Relaxed structures from a DFT study of a free-standing (11-20) film of 6 cation layers cut from α (corundum, R-3c) Ga2O3; indexed on a 5.0 × 5.0 × 13.4 Å cell, with 2 H2O taken up on each face per 39 Å² cell

They can include metastable forms, forms that only their symmetry keeps from distorting, and reference structures, such as a clean host or a free molecule. Many lattices were held, and may come from another functional. Learned potentials proposed many of the starting structures, and made any amorphous part.

A film (24 Ga, 8 H and 40 O atoms), relaxed in r2SCAN+rVV10:
72
Lattice="5.3259 0 0 0.6492 7.2698 0 0 0 31.5" pbc="T T F"
H 1.771 2.898 6.986
H 5.385 6.098 7.52
O 2.356 3 7.741
H 4.15 2.901 7.993
H 2.774 4.721 8.027
O 0.533 5.444 8.044
O 3.192 5.467 8.522
O 0.721 0.766 8.798
O 4.716 2.94 8.792
Ga 1.448 2.53 9.313
Ga 1.707 6.263 9.397
Ga 4.685 4.763 9.51
Ga 4.442 1.092 9.766
O 1.195 4.277 10.192
O 5.054 6.553 10.319
O 2.812 1.776 10.435
O 5.471 1.885 11.143
O 3.839 4.355 11.236
O 2.388 6.545 11.212
Ga 1.911 4.679 11.924
Ga 1.629 1.046 11.998
Ga 4.293 6.198 12.038
Ga 3.992 2.646 12.079
O 3.499 0.718 12.767
O 2.117 2.93 12.751
O 5.805 5.439 12.977
O 3.146 5.448 13.516
O 0.855 0.713 13.745
O 4.773 2.928 13.788
Ga 4.289 1.039 14.509
Ga 1.348 2.582 14.499
Ga 4.619 4.699 14.519
Ga 1.675 6.21 14.483
O 1.198 4.351 15.251
O 5.099 6.547 15.265
O 2.816 1.81 15.479
O 5.479 1.809 16.023
O 2.437 6.546 16.236
O 3.861 4.35 16.25
Ga 1.626 1.039 16.993
Ga 4.011 2.582 17.002
Ga 1.956 4.699 16.981
Ga 4.338 6.209 17.018
O 2.11 2.927 17.713
O 3.518 0.713 17.756
O 5.809 5.447 17.985
O 3.142 5.439 18.524
O 0.837 0.717 18.734
O 4.781 2.929 18.75
Ga 1.33 2.646 19.423
Ga 4.292 1.046 19.503
Ga 1.631 6.197 19.464
Ga 4.575 4.678 19.577
O 1.176 4.355 20.266
O 5.051 6.545 20.288
O 2.809 1.884 20.358
O 5.476 1.775 21.066
O 2.391 6.552 21.182
O 3.858 4.277 21.309
Ga 1.779 1.091 21.736
Ga 2.022 4.762 21.993
Ga 4.369 6.262 22.103
Ga 4.111 2.529 22.187
O 3.383 0.765 22.703
O 2.052 2.939 22.71
O 0.528 5.467 22.979
H 1.486 2.9 23.508
H 5.436 4.721 23.474
O 3.195 5.443 23.458
O 5.018 2.998 23.759
H 2.722 6.098 23.981
H 4.433 2.894 24.514

A film (24 Ga, 8 H and 40 O atoms), relaxed in r2SCAN+rVV10:
72
Lattice="5.3259 0 0 0.6492 7.2698 0 0 0 31.4" pbc="T T F"
H 1.775 2.894 7.012
H 5.39 6.104 7.548
O 2.361 2.999 7.766
H 4.156 2.903 8.021
H 2.78 4.725 8.051
O 0.538 5.448 8.07
O 3.198 5.47 8.547
O 0.726 0.768 8.828
O 4.721 2.943 8.82
Ga 1.455 2.532 9.338
Ga 1.713 6.264 9.424
Ga 4.691 4.766 9.537
Ga 4.448 1.093 9.796
O 1.201 4.28 10.218
O 5.057 6.555 10.347
O 2.817 1.779 10.463
O 5.475 1.887 11.173
O 2.392 6.546 11.24
O 3.843 4.358 11.263
Ga 1.632 1.046 12.025
Ga 1.915 4.681 11.952
Ga 3.995 2.649 12.105
Ga 4.299 6.198 12.067
O 3.503 0.719 12.793
O 2.121 2.932 12.778
O 5.81 5.439 13.006
O 3.15 5.448 13.545
O 0.861 0.713 13.773
O 4.776 2.93 13.815
Ga 4.296 1.041 14.531
Ga 1.35 2.586 14.524
Ga 4.622 4.699 14.55
Ga 1.681 6.209 14.518
O 1.199 4.35 15.283
O 5.103 6.549 15.285
O 2.819 1.815 15.503
O 5.481 1.812 16.047
O 3.853 4.352 16.281
O 2.442 6.55 16.268
Ga 1.632 1.049 17.015
Ga 4.005 2.58 17.02
Ga 1.949 4.682 17.025
Ga 4.34 6.219 17.033
O 3.528 0.716 17.776
O 2.107 2.916 17.774
O 5.811 5.452 17.996
O 3.147 5.448 18.561
O 0.867 0.72 18.762
O 4.766 2.916 18.769
Ga 4.281 1.085 19.522
Ga 1.344 2.547 19.519
Ga 4.606 4.668 19.539
Ga 1.676 6.235 19.515
O 1.164 4.334 20.219
O 5.119 6.565 20.215
O 2.812 1.822 20.472
O 5.467 1.809 21.094
O 2.412 6.486 21.321
O 3.908 4.407 21.374
Ga 1.902 4.627 21.911
Ga 4.391 6.301 21.92
Ga 1.634 1.101 22.132
Ga 3.936 2.504 22.122
O 3.434 0.658 22.747
O 2.161 3.001 22.75
O 0.49 5.492 22.989
H 0.879 6.287 23.455
O 0.81 0.586 23.787
O 4.851 2.815 23.846
H 5.527 3.511 23.8
H 5.347 1.937 24.002
H 1.566 0.573 24.388

A film (24 Ga, 8 H and 40 O atoms), relaxed in r2SCAN+rVV10:
72
Lattice="5.3259 0 0 0.6492 7.2698 0 0 0 31.5" pbc="T T F"
H 3.876 0.738 7.025
H 0.911 4.805 7.555
O 3.291 0.633 7.779
H 1.499 0.733 8.031
O 5.763 5.459 8.078
H 3.523 6.18 8.062
O 3.104 5.434 8.557
O 0.931 0.694 8.828
O 4.923 2.867 8.837
Ga 4.196 1.103 9.352
Ga 4.589 4.64 9.435
Ga 1.61 6.139 9.542
Ga 1.202 2.54 9.802
O 5.099 6.624 10.228
O 1.24 4.349 10.353
O 2.831 1.855 10.474
O 0.172 1.747 11.179
O 3.906 4.357 11.249
O 2.455 6.546 11.27
Ga 4.016 2.587 12.037
Ga 4.382 6.223 11.96
Ga 1.653 0.986 12.111
Ga 2 4.705 12.072
O 3.527 0.702 12.788
O 2.144 2.915 12.802
O 0.488 5.466 13.013
O 3.149 5.456 13.55
O 0.871 0.705 13.822
O 4.788 2.92 13.782
Ga 4.295 1.045 14.537
Ga 1.354 2.589 14.541
Ga 4.618 4.695 14.522
Ga 1.674 6.205 14.551
O 1.197 4.355 15.288
O 5.099 6.551 15.299
O 2.828 1.813 15.514
O 0.165 1.819 16.057
O 3.865 4.351 16.27
O 2.442 6.546 16.284
Ga 1.637 1.042 17.03
Ga 4.023 2.587 17.032
Ga 1.964 4.696 17.026
Ga 4.347 6.205 17.045
O 3.529 0.711 17.786
O 2.122 2.926 17.753
O 0.489 5.447 18.022
O 3.151 5.439 18.559
O 0.851 0.713 18.768
O 4.792 2.927 18.779
Ga 4.298 1.038 19.526
Ga 1.338 2.645 19.465
Ga 1.647 6.201 19.509
Ga 4.589 4.682 19.603
O 1.184 4.364 20.301
O 5.063 6.545 20.327
O 2.817 1.881 20.403
O 0.164 1.767 21.075
O 2.426 6.563 21.232
O 3.848 4.252 21.313
Ga 1.779 1.111 21.804
Ga 2.021 4.768 22.034
Ga 4.335 6.298 22.138
Ga 4.117 2.533 22.152
O 3.403 0.811 22.737
O 1.936 2.956 22.765
O 0.547 5.576 22.971
H 1.251 2.948 23.473
O 3.167 5.475 23.49
H 5.577 4.978 23.673
O 4.839 3.085 23.811
H 3.626 4.719 23.89
H 4.509 2.469 24.475
